Relaxed surfaces of Cu2O (C2/m)

Miller indices refer to the conventional cell with roughly a = 37.8 Å, b = 5.9 Å, c = 4.2 Å, beta = 95.1°. A slab's termination, or an adsorbate's site, needn't be the most stable one. Unless it was free, the lattice is the bulk crystal's, which may come from another functional.

A (100) slab (48 Cu and 24 O atoms), relaxed in r2SCAN+rVV10+U:
72
Lattice="7.1786 0 0 2.3648 6.7779 0 0 0 32.2061" pbc="T T F"
Cu 1.192 0.84 7.796
O 1.662 2.694 8.037
O 3.085 5.764 8.038
Cu 3.554 3.766 8.079
Cu 8.371 4.691 8.084
O 5.131 2.63 8.356
Cu 6.977 2.72 8.434
Cu 4.948 5.738 8.434
O 6.794 5.828 8.355
Cu 4.779 0.84 8.488
Cu 2.297 2.026 9.71
Cu 2.449 6.435 9.709
Cu 4.881 3.341 10.079
Cu 7.04 5.12 10.081
O 6.626 0.606 11.207
Cu 4.779 0.842 11.247
O 2.932 1.079 11.211
Cu 7.145 2.386 11.33
Cu 4.777 6.077 11.331
O 7.696 4.146 11.533
Cu 2.37 4.23 11.503
O 4.223 4.317 11.529
Cu 2.407 1.723 12.857
Cu 9.517 6.74 12.854
Cu 4.779 3.443 13.046
Cu 7.141 5.018 13.052
Cu 4.781 0.841 14.543
O 1.889 2.446 14.476
Cu 7.229 2.504 14.519
O 5.392 2.567 14.544
Cu 2.373 4.23 14.48
O 2.858 6.013 14.47
Cu 4.696 5.954 14.52
O 6.533 5.893 14.552
Cu 2.402 1.695 16.078
Cu 4.786 3.388 16.078
Cu 7.145 5.063 16.078
Cu 9.529 6.756 16.078
Cu 7.18 2.457 17.637
Cu 2.38 4.221 17.614
O 4.211 4.23 17.612
O 7.727 4.212 17.605
Cu 4.757 5.985 17.638
O 6.63 0.702 17.687
Cu 4.786 0.832 17.677
O 2.942 0.962 17.681
Cu 4.836 3.363 19.11
Cu 7.102 5.074 19.105
Cu 2.43 1.689 19.299
Cu 9.51 6.751 19.303
O 5.478 2.55 20.628
O 6.46 5.885 20.623
Cu 4.786 0.829 20.654
Cu 7.322 2.494 20.826
Cu 4.617 5.945 20.826
O 1.996 2.398 20.946
Cu 2.38 4.219 20.91
O 2.765 6.041 20.949
Cu 4.774 3.493 22.077
Cu 7.164 4.945 22.076
Cu 6.894 0.177 22.447
Cu 2.68 1.487 22.446
Cu 7.059 2.767 23.723
Cu 2.379 4.22 23.669
Cu 4.877 5.676 23.722
O 4.185 3.963 23.801
O 7.752 4.48 23.801
O 3.102 0.666 24.12
O 6.47 0.999 24.119
Cu 4.737 2.099 24.078
Cu 7.198 6.343 24.072
Cu 1.197 0.833 24.361

A (100) slab (96 Cu and 48 O atoms), relaxed in r2SCAN+rVV10+U with the first 76 atoms held:
144
Lattice="7.1786 0 0 2.3648 6.7779 0 0 0 51.0287" pbc="T T F"
Cu 0 0 16.103
Cu 2.386 1.694 16.103
Cu 4.772 3.389 16.103
Cu 7.158 5.083 16.103
Cu 4.784 0.841 17.668
O 6.621 0.785 17.672
O 2.947 0.904 17.67
Cu 7.173 2.538 17.668
Cu 2.377 4.23 17.668
O 4.214 4.174 17.672
O 7.719 4.293 17.67
Cu 4.766 5.927 17.668
Cu 4.811 3.334 19.198
Cu 2.404 6.723 19.198
Cu 2.436 1.624 19.287
Cu 7.208 5.013 19.287
O 5.405 2.497 20.727
O 2.998 5.886 20.727
Cu 4.84 0.747 20.786
Cu 7.243 2.454 20.786
Cu 2.433 4.136 20.786
Cu 4.836 5.843 20.786
O 1.901 2.377 20.882
O 6.673 5.766 20.882
Cu 4.777 3.381 22.219
Cu 2.37 6.77 22.219
Cu 2.363 1.727 22.553
Cu 7.135 5.116 22.553
O 6.53 0.913 23.676
O 4.124 4.302 23.676
Cu 4.681 0.984 23.782
Cu 7.072 2.683 23.782
Cu 2.274 4.373 23.782
Cu 4.665 6.072 23.782
O 2.857 1.03 24.197
O 7.629 4.419 24.197
Cu 4.795 3.356 25.136
Cu 2.388 6.745 25.136
Cu 3.331 0.364 25.893
Cu 8.103 3.753 25.893
O 5.268 2.69 26.832
O 2.862 6.078 26.832
Cu 1.054 1.037 27.247
Cu 3.445 2.736 27.247
Cu 5.825 4.426 27.247
Cu 8.217 6.125 27.247
O 1.595 2.807 27.353
O 6.367 6.196 27.353
Cu 5.763 1.993 28.476
Cu 3.356 5.382 28.476
Cu 3.349 0.339 28.809
Cu 8.121 3.728 28.809
O 6.225 1.343 30.147
O 3.818 4.732 30.147
Cu 0.883 1.266 30.243
Cu 3.286 2.973 30.243
Cu 5.654 4.655 30.243
Cu 8.057 6.362 30.243
O 2.721 1.223 30.302
O 7.492 4.612 30.302
Cu 5.69 2.096 31.742
Cu 3.283 5.485 31.742
Cu 3.315 0.386 31.831
Cu 8.087 3.775 31.831
Cu 0.953 1.182 33.361
O 5.178 2.816 33.359
O 1.505 2.934 33.357
Cu 3.342 2.879 33.361
Cu 5.724 4.571 33.361
O 2.772 6.205 33.359
O 6.277 6.323 33.357
Cu 8.114 6.268 33.361
Cu 3.354 0.331 34.926
Cu 5.74 2.025 34.926
Cu 8.126 3.72 34.926
Cu 3.333 5.414 34.926
Cu 1.192 0.849 7.825
O 1.667 2.702 8.064
Cu 3.554 3.769 8.106
Cu 8.379 4.711 8.107
O 3.083 5.773 8.066
O 5.138 2.639 8.378
O 6.792 5.839 8.378
Cu 4.783 0.85 8.514
Cu 6.983 2.734 8.46
Cu 4.946 5.745 8.461
Cu 2.301 2.033 9.738
Cu 2.45 6.444 9.74
Cu 4.889 3.35 10.102
Cu 7.041 5.128 10.101
O 6.629 0.606 11.244
O 2.937 1.094 11.242
Cu 4.783 0.85 11.278
Cu 7.147 2.386 11.356
Cu 4.783 6.091 11.356
O 7.702 4.146 11.546
Cu 2.375 4.239 11.52
O 4.227 4.331 11.547
Cu 2.405 1.734 12.889
Cu 9.525 6.741 12.891
Cu 4.777 3.455 13.064
Cu 7.152 5.02 13.064
O 1.876 2.458 14.505
Cu 7.217 2.521 14.544
Cu 2.375 4.236 14.515
O 2.874 6.014 14.506
Cu 4.712 5.952 14.544
Cu 4.782 0.848 14.554
O 5.379 2.58 14.564
O 6.549 5.894 14.565
O 2.801 1.066 36.522
Cu 0.957 1.179 36.513
O 6.292 1.292 36.524
Cu 3.347 2.822 36.485
O 3.897 4.576 36.466
Cu 5.729 4.568 36.475
O 7.561 4.56 36.464
Cu 8.111 6.314 36.485
Cu 8.188 3.704 37.965
Cu 3.269 5.433 37.966
Cu 3.311 0.328 38.138
Cu 5.782 2.031 38.139
Cu 0.957 1.18 39.51
O 1.655 2.898 39.484
O 2.623 6.24 39.483
Cu 3.499 2.843 39.673
Cu 7.957 6.296 39.673
O 5.351 2.746 39.786
Cu 5.728 4.569 39.751
O 6.105 6.393 39.785
Cu 8.124 3.846 40.928
Cu 3.332 5.293 40.929
Cu 3.062 0.524 41.289
Cu 6.027 1.837 41.291
Cu 5.727 4.569 42.516
Cu 3.224 3.11 42.569
Cu 8.232 6.027 42.57
O 7.534 4.316 42.651
O 3.921 4.822 42.652
Cu 0.899 2.447 42.923
Cu 3.38 6.693 42.924
O 6.449 1.018 42.965
O 2.637 1.341 42.964
Cu 4.543 1.179 43.204
